Relaxed surfaces of RbW2Sc3Ta2O16 (C2/c)

Miller indices refer to the conventional cell with roughly a = 42.0 Å, b = 5.7 Å, c = 5.1 Å, beta = 98.6°. A slab's termination, or an adsorbate's site, needn't be the most stable one. Unless it was free, the lattice is the bulk crystal's, which may come from another functional.

A (100) slab (64 O, 4 Rb, 12 Sc, 8 Ta and 8 W atoms), relaxed in r2SCAN with the first 50 atoms held:
96
Lattice="5.0936 0 0 0 5.7473 0 0 0 57.4319" pbc="T T F"
Sc 1.273 1.004 18.333
Sc 3.82 4.743 18.333
O 4.633 0.681 19.459
O 2.086 5.067 19.459
O 2.239 2.256 19.686
O 4.786 3.491 19.686
Ta 3.873 1.86 20.724
Ta 1.326 3.887 20.724
O 0.419 2.258 21.757
O 2.965 3.489 21.757
O 3.117 0.675 21.987
O 0.57 5.072 21.987
Sc 1.385 1.017 23.109
Sc 3.932 4.73 23.109
O 4.723 0.745 24.248
O 2.176 5.002 24.248
O 2.391 2.186 24.433
O 4.938 3.561 24.433
W 3.964 1.84 25.54
W 1.417 3.907 25.54
O 0.387 2.402 26.466
O 2.934 3.345 26.466
O 3.439 0.703 26.707
O 0.892 5.044 26.707
Rb 1.611 1.437 28.716
Rb 4.158 4.311 28.716
O 4.877 2.171 30.725
O 2.33 3.577 30.725
O 2.835 0.471 30.966
O 0.288 5.276 30.966
W 4.351 1.034 31.892
W 1.804 4.714 31.892
O 0.831 0.688 32.999
O 3.377 5.06 32.999
O 3.592 2.128 33.184
O 1.046 3.619 33.184
Sc 1.837 1.856 34.323
Sc 4.383 3.891 34.323
O 0.105 2.199 35.445
O 2.652 3.549 35.445
O 2.803 0.616 35.675
O 0.256 5.132 35.675
Ta 4.443 1.013 36.708
Ta 1.896 4.734 36.708
O 0.983 0.617 37.746
O 3.529 5.13 37.746
O 3.683 2.193 37.972
O 1.136 3.554 37.972
Sc 1.948 1.869 39.099
Sc 4.495 3.878 39.099
Rb 1.007 1.191 8.263
O 1.722 5.036 9.922
O 4.199 0.703 9.964
O 2.129 2.374 10.222
O 4.71 3.353 10.158
W 3.677 1.855 11.14
W 1.124 3.924 11.09
O 0.145 2.212 12.247
O 2.705 3.567 12.22
O 2.921 0.744 12.425
O 0.373 5.029 12.389
Sc 3.715 4.725 13.544
Sc 1.164 1.026 13.556
O 4.531 0.669 14.678
O 1.982 5.08 14.672
O 2.135 2.264 14.899
O 4.681 3.489 14.899
Ta 3.772 1.857 15.94
Ta 1.225 3.895 15.937
O 0.309 2.26 16.983
O 2.856 3.492 16.982
O 3.006 0.675 17.202
O 0.459 5.076 17.202
O 0.216 2.202 40.23
O 2.763 3.549 40.23
O 2.913 0.619 40.45
O 0.366 5.134 40.449
Ta 4.544 1.021 41.495
Ta 1.996 4.731 41.492
O 1.087 0.616 42.533
O 3.633 5.138 42.533
O 3.787 2.207 42.76
O 1.238 3.543 42.753
Sc 2.054 1.852 43.888
Sc 4.604 3.9 43.876
O 0.302 2.155 45.043
O 2.847 3.618 45.007
O 3.064 0.693 45.212
O 0.53 5.085 45.185
W 4.644 1.05 46.342
W 2.092 4.729 46.292
O 3.64 5.248 47.21
O 1.059 0.479 47.274
O 4.046 2.162 47.509
O 1.569 3.577 47.467
Rb 4.762 4.065 49.169
